Relaxed surfaces of NiP2 (Pnnm)

Miller indices refer to the conventional cell with roughly a = 4.4 Å, b = 5.5 Å, c = 3.4 Å. A slab's termination, or an adsorbate's site, needn't be the most stable one. Unless it was free, the lattice is the bulk crystal's, which may come from another functional.

A (101) slab (8 Ni and 16 P atoms), relaxed in RPBE:
24
Lattice="5.5169 0 0 0 5.6379 0 0 0 23.3226" pbc="T T F"
P 4.811 0.776 7.191
P 3.464 3.595 7.191
Ni 5.48 2.804 7.781
Ni 2.795 5.623 7.781
P 2.083 2.103 8.004
P 0.675 4.921 8.004
P 4.814 2.35 9.814
P 3.461 5.169 9.814
Ni 2.743 1.632 10.301
Ni 0.015 4.451 10.301
P 0.673 0.922 10.815
P 2.085 3.741 10.815
P 3.431 1.565 12.507
P 4.844 4.384 12.507
Ni 5.501 0.855 13.021
Ni 2.774 3.674 13.021
P 2.056 0.137 13.509
P 0.703 2.956 13.509
P 4.842 0.385 15.319
P 3.434 3.204 15.319
Ni 0.037 2.502 15.542
Ni 2.722 5.321 15.542
P 2.053 1.712 16.131
P 0.706 4.531 16.131

A (101) slab with CO2H added as an adsorbate (1 C, 1 H, 16 Ni, 2 O and 32 P atoms), relaxed in RPBE with the first 24 atoms held:
52
Lattice="5.5169 5.6379 0 -5.5169 5.6379 0 0 0 23.3226" pbc="T T F"
P -0.706 0.776 5.941
P -2.053 3.595 5.941
P 3.464 3.595 5.941
P -0.706 6.414 5.941
Ni -0.037 2.804 6.531
Ni -2.722 5.623 6.531
Ni 2.795 5.623 6.531
Ni -0.037 8.442 6.531
P 0.675 4.921 6.754
P -3.434 7.74 6.754
P 2.083 7.74 6.754
P 0.675 10.559 6.754
P -0.703 2.35 8.564
P -2.056 5.169 8.564
P 3.461 5.169 8.564
P -0.703 7.988 8.564
Ni 0.015 4.451 9.051
Ni -2.774 7.27 9.051
Ni 2.743 7.27 9.051
Ni 0.015 10.089 9.051
P 0.673 0.922 9.565
P -3.431 3.741 9.565
P 2.085 3.741 9.565
P 0.673 6.56 9.565
P -2.084 7.231 11.248
P -0.662 4.4 11.265
P 3.425 7.224 11.269
P -0.665 10.035 11.254
Ni -0.01 0.867 11.784
Ni -2.741 3.709 11.778
Ni 2.777 3.7 11.765
Ni -0.014 6.514 11.762
P 0.71 8.604 12.228
P 0.709 2.98 12.284
P -3.448 5.818 12.26
P 2.057 5.792 12.272
P -2.074 3.424 14.106
P -0.676 6.24 14.082
P 4.811 6.286 14.067
P -2.081 9.065 14.082
Ni -2.788 5.548 14.35
Ni 0.039 8.358 14.322
Ni 0.046 2.744 14.37
Ni 2.712 5.557 14.364
P 0.707 4.764 14.933
P -3.453 7.58 14.923
P 0.702 10.405 14.906
P 2.045 7.588 14.964
C 0.43 10.556 16.823
H 1.433 8.92 16.996
O 5.31 5.828 17.295
O 1.013 9.6 17.575

A (101) slab with CO2H added as an adsorbate (1 C, 1 H, 16 Ni, 2 O and 32 P atoms), relaxed in RPBE with the first 24 atoms held:
52
Lattice="5.5169 5.6379 0 -5.5169 5.6379 0 0 0 23.3226" pbc="T T F"
P -0.706 0.776 5.941
P -2.053 3.595 5.941
P 3.464 3.595 5.941
P -0.706 6.414 5.941
Ni -0.037 2.804 6.531
Ni -2.722 5.623 6.531
Ni 2.795 5.623 6.531
Ni -0.037 8.442 6.531
P 0.675 4.921 6.754
P -3.434 7.74 6.754
P 2.083 7.74 6.754
P 0.675 10.559 6.754
P -0.703 2.35 8.564
P -2.056 5.169 8.564
P 3.461 5.169 8.564
P -0.703 7.988 8.564
Ni 0.015 4.451 9.051
Ni -2.774 7.27 9.051
Ni 2.743 7.27 9.051
Ni 0.015 10.089 9.051
P 0.673 0.922 9.565
P -3.431 3.741 9.565
P 2.085 3.741 9.565
P 0.673 6.56 9.565
P -0.676 4.438 11.239
P -2.102 7.239 11.273
P 3.43 7.241 11.258
P -0.669 10.077 11.261
Ni -0.008 0.916 11.795
Ni -2.742 3.72 11.758
Ni 2.762 3.722 11.785
Ni -0.021 6.552 11.757
P 0.682 3.028 12.258
P -3.448 5.798 12.317
P 2.047 5.838 12.279
P 0.7 8.651 12.274
P -2.117 3.605 14.031
P -0.656 6.431 14.026
P -0.725 0.806 14.111
P 3.462 3.675 14.067
Ni -0.001 2.941 14.376
Ni 2.684 5.763 14.387
Ni 0.029 8.566 14.374
Ni -2.807 5.749 14.472
P 2.012 2.187 14.847
P 0.676 4.964 14.973
P 2.031 7.785 14.97
P 0.628 10.593 14.987
O -3.201 7.926 16.608
O -2.32 5.815 16.659
C -2.651 6.874 17.2
H -2.512 7.039 18.282

A (101) slab (16 Ni and 32 P atoms), relaxed in RPBE with the first 24 atoms held:
48
Lattice="5.5169 5.6379 0 -5.5169 5.6379 0 0 0 23.3226" pbc="T T F"
P -0.706 0.776 5.941
P -2.053 3.595 5.941
P 3.464 3.595 5.941
P -0.706 6.414 5.941
Ni -0.037 2.804 6.531
Ni -2.722 5.623 6.531
Ni 2.795 5.623 6.531
Ni -0.037 8.442 6.531
P 0.675 4.921 6.754
P -3.434 7.74 6.754
P 2.083 7.74 6.754
P 0.675 10.559 6.754
P -0.703 2.35 8.564
P -2.056 5.169 8.564
P 3.461 5.169 8.564
P -0.703 7.988 8.564
Ni 0.015 4.451 9.051
Ni -2.774 7.27 9.051
Ni 2.743 7.27 9.051
Ni 0.015 10.089 9.051
P 0.673 0.922 9.565
P -3.431 3.741 9.565
P 2.085 3.741 9.565
P 0.673 6.56 9.565
P -0.674 4.389 11.258
P -2.085 7.208 11.258
P 3.432 7.208 11.258
P -0.674 10.027 11.258
Ni -0.015 0.859 11.771
Ni -2.744 3.677 11.771
Ni 2.773 3.678 11.771
Ni -0.015 6.497 11.771
P 0.702 2.959 12.258
P -3.461 5.778 12.258
P 2.056 5.778 12.258
P 0.702 8.597 12.258
P -2.084 3.201 14.066
P -0.675 6.02 14.065
P 4.842 6.02 14.065
P -2.084 8.839 14.065
Ni 0.036 2.499 14.289
Ni -2.795 5.318 14.289
Ni 2.722 5.318 14.289
Ni 0.036 8.137 14.289
P 0.706 4.528 14.878
P -3.464 7.347 14.878
P 2.053 7.347 14.879
P 0.706 10.166 14.878
